Relaxed surfaces of FeMnF5 (C2/c)

Miller indices refer to the conventional cell with roughly a = 8.7 Å, b = 6.3 Å, c = 7.5 Å, beta = 115.5°. A slab's termination, or an adsorbate's site, needn't be the most stable one. Unless it was free, the lattice is the bulk crystal's, which may come from another functional.

A (11-2) slab (40 F, 8 Fe and 8 Mn atoms), relaxed in r2SCAN+U:
56
Lattice="5.359 0 0 -0.6656 10.672 0 0 0 26.5171" pbc="T T F"
F 2.408 2.633 7.136
F 0.271 0.146 7.264
F 2.233 5.445 8.068
F 4.945 5.449 8.133
Fe 1.363 1.433 8.171
F -0.146 2.617 8.244
F -0.248 8.121 8.201
F 2.816 0.146 8.268
Mn 3.59 3.844 8.383
Fe 0.925 6.685 8.558
Mn 3.77 9.668 8.566
F 2.301 8.001 9.018
F 2.254 2.463 9.645
F 0.469 0.375 9.725
F 4.037 4.174 10.46
F 0.814 6.457 10.477
F 3.404 9.591 10.806
F 3.641 6.599 11.369
Mn 2.182 7.99 11.406
F 0.555 9.169 11.536
Fe 0.112 0.062 11.603
F 4.241 1.506 11.73
Mn 2.672 2.797 11.684
F 1.118 4.114 11.737
Fe 5.01 5.317 11.711
F 1.496 1.172 12.298
F 3.925 4.264 12.983
F 0.44 6.363 13.096
F 2.596 8.257 13.421
F 4.47 10.356 13.534
F 2.206 2.776 14.219
Mn 1.029 1.151 14.833
F 4.819 2.443 14.787
Fe 3.384 9.303 14.806
F 1.918 10.506 14.78
Fe 3.589 3.886 14.914
F 2.48 5.451 14.981
Mn 0.853 6.63 15.111
F 4.754 8.021 15.148
F 4.99 5.029 15.711
F 2.222 8.163 16.041
F 4.358 10.446 16.058
F 3.233 3.574 16.792
F 1.447 1.485 16.872
F 0.735 6.619 17.499
Mn 4.625 4.952 17.951
Fe 2.111 7.935 17.959
Mn 0.111 0.104 18.135
F 0.886 3.803 18.249
F 3.848 1.332 18.273
Fe 2.339 2.515 18.346
F 3.284 6.499 18.317
F 0.802 9.175 18.449
F 3.45 9.171 18.384
F 3.43 3.802 19.254
F 1.293 1.316 19.381

A (10-2) slab (60 F, 12 Fe and 12 Mn atoms), relaxed in r2SCAN+U:
84
Lattice="6.2985 0 0 0 15.6037 0 0 0 24.3982" pbc="T T F"
F 6.103 1.872 7.126
F 0.195 9.673 7.126
F 6.276 5.943 7.169
F 0.023 13.745 7.169
F 2.049 7.726 7.369
F 4.25 15.528 7.369
F 3.941 3.942 7.465
F 2.357 11.743 7.465
Fe 6.092 0.007 7.617
Fe 0.206 7.809 7.617
Mn 5.961 3.912 7.676
Mn 0.337 11.713 7.676
F 1.592 0.126 8.074
F 4.707 7.927 8.074
F 1.372 3.734 8.716
F 4.927 11.536 8.716
Fe 3.208 3.906 9.241
Fe 3.09 11.708 9.241
Mn 3.255 0.013 9.271
Mn 3.043 7.814 9.271
F 3.455 2.027 9.44
F 2.998 5.79 9.38
F 2.843 9.829 9.44
F 3.301 13.592 9.38
F 0.702 7.778 9.491
F 5.596 15.579 9.491
F 5.154 4.093 9.698
F 1.145 11.895 9.698
F 4.322 7.697 11.001
F 1.977 15.499 11.001
F 0.328 1.937 11.086
F 5.97 9.739 11.086
F 2.457 3.883 11.154
F 3.841 11.685 11.154
Mn 0.228 3.951 11.342
Mn 6.07 11.753 11.342
Fe 0.053 0.072 11.356
F 0.146 5.979 11.373
Fe 6.245 7.874 11.356
F 6.153 13.781 11.373
F 4.533 0.308 11.823
F 1.765 8.11 11.823
F 4.915 3.671 12.575
F 1.384 11.472 12.575
Fe 3.096 3.907 13.043
F 3.295 5.802 13.025
Fe 3.203 11.708 13.043
F 3.003 13.603 13.025
Mn 2.921 0.028 13.056
Mn 3.378 7.83 13.056
F 0.692 0.096 13.244
F 5.607 7.898 13.244
F 2.821 2.042 13.312
F 3.478 9.844 13.312
F 1.173 4.084 13.397
F 5.126 11.885 13.397
F 2.004 7.687 14.7
F 4.294 15.489 14.7
F 3.852 4.003 14.907
F 2.447 11.805 14.907
F 5.992 1.952 14.958
F 6.147 5.991 15.018
F 0.306 9.753 14.958
F 0.152 13.793 15.018
Mn 6.193 3.966 15.128
Mn 0.106 11.768 15.128
Fe 6.239 0.072 15.157
Fe 0.059 7.874 15.157
F 1.778 0.244 15.682
F 4.521 8.046 15.682
F 1.558 3.853 16.324
F 4.741 11.655 16.324
Mn 3.486 0.067 16.722
Mn 2.812 7.869 16.722
Fe 3.356 3.971 16.781
Fe 2.943 11.773 16.781
F 5.506 0.037 16.933
F 0.792 7.839 16.933
F 5.198 4.054 17.029
F 1.101 11.856 17.029
F 3.127 5.838 17.229
F 3.172 13.64 17.229
F 3.345 2.107 17.272
F 2.954 9.909 17.272

A (010) slab (40 F, 8 Fe and 8 Mn atoms), relaxed in r2SCAN+U:
56
Lattice="7.5005 0 0 3.7143 7.8018 0 0 0 26.2494" pbc="T T F"
F 7.504 0.07 7.071
F 7.461 7.732 7.071
Mn 1.875 0 7.718
F 5.404 2.206 7.87
F 9.561 5.596 7.87
Mn 5.625 0 7.979
F 2.016 2.121 8.008
F 7.483 3.901 8.044
F 5.449 5.681 8.008
Fe 5.63 3.903 8.566
Fe 9.335 3.899 8.566
F 3.732 3.901 9.153
F 6.95 0.307 9.622
F 8.015 7.495 9.622
F 5.976 3.861 10.401
F 8.989 3.941 10.401
F 1.875 0 10.793
F 3.828 1.897 11.214
F 3.637 5.905 11.214
Fe 0.01 0.014 11.395
Fe 7.455 7.788 11.395
Mn 3.732 3.901 11.499
F 7.557 1.899 11.768
F 7.408 5.903 11.768
Mn 7.483 3.901 11.963
F 5.625 0 12.115
F 2.217 3.708 12.925
F 5.247 4.094 12.925
F 3.39 0.193 13.325
F 4.075 7.609 13.325
F 7.483 3.901 14.135
Mn 5.625 0 14.286
F 5.551 2.002 14.481
F 9.414 5.8 14.481
Mn 1.875 0 14.75
Fe 1.867 3.915 14.854
Fe 5.598 3.887 14.854
F 1.779 2.004 15.035
F 5.685 5.798 15.035
F 3.732 3.901 15.456
F 7.132 0.04 15.848
F 7.833 7.761 15.848
F 6.158 3.594 16.627
F 8.807 4.208 16.627
F 1.875 0 17.097
Fe 3.773 0.002 17.683
Fe 11.192 7.8 17.683
F 5.625 0 18.206
F 3.592 1.78 18.242
F 3.873 6.022 18.242
Mn 7.483 3.901 18.27
F 7.704 1.695 18.379
F 7.261 6.107 18.379
Mn 3.732 3.901 18.532
F 5.604 3.831 19.178
F 9.361 3.97 19.178

A (110) slab (30 F, 6 Fe and 6 Mn atoms), relaxed in r2SCAN+U with the first 16 atoms held:
42
Lattice="5.359 0 0 2.6496 7.0169 0 0 0 29.3223" pbc="T T F"
Mn 2.052 3.215 12.041
Mn 3.634 6.626 12.381
F 2.513 1.434 13.086
F 5.909 3.693 13.295
F 3.329 4.339 13.298
F 4.856 0.082 13.655
F 4.973 6.12 14.154
Fe 3.369 0.713 14.661
Fe 4.693 4.222 14.661
F 4.414 2.323 15.168
F 1.881 1.344 15.667
F 6.058 4.104 16.024
F 3.478 4.75 16.027
F 6.873 7.009 16.237
Mn 5.753 1.817 16.941
Mn 1.976 5.229 17.282
F 4.566 2.769 8.051
F 6.99 5.077 8.237
F 1.667 2.077 8.771
Mn 3.026 3.807 8.766
F 4.444 5.405 9.04
F 4.287 0.443 9.375
Fe 5.342 2.038 9.614
Fe 6.141 5.739 9.814
F 6.082 3.769 10.408
F 3.631 2.838 10.562
F 2.425 5.44 10.997
F 0.678 1.386 11.279
F 5.33 6.311 11.401
F 4.056 2.132 17.921
F 0.7 0.04 18.044
F 1.603 3.003 18.325
F 5.756 5.605 18.76
F 3.305 4.674 18.914
Fe 3.246 2.704 19.509
Fe 4.045 6.405 19.708
F 2.45 0.984 19.947
F 4.943 3.038 20.282
Mn 6.361 4.636 20.556
F 7.719 6.366 20.551
F 2.397 3.366 21.085
F 4.821 5.675 21.272
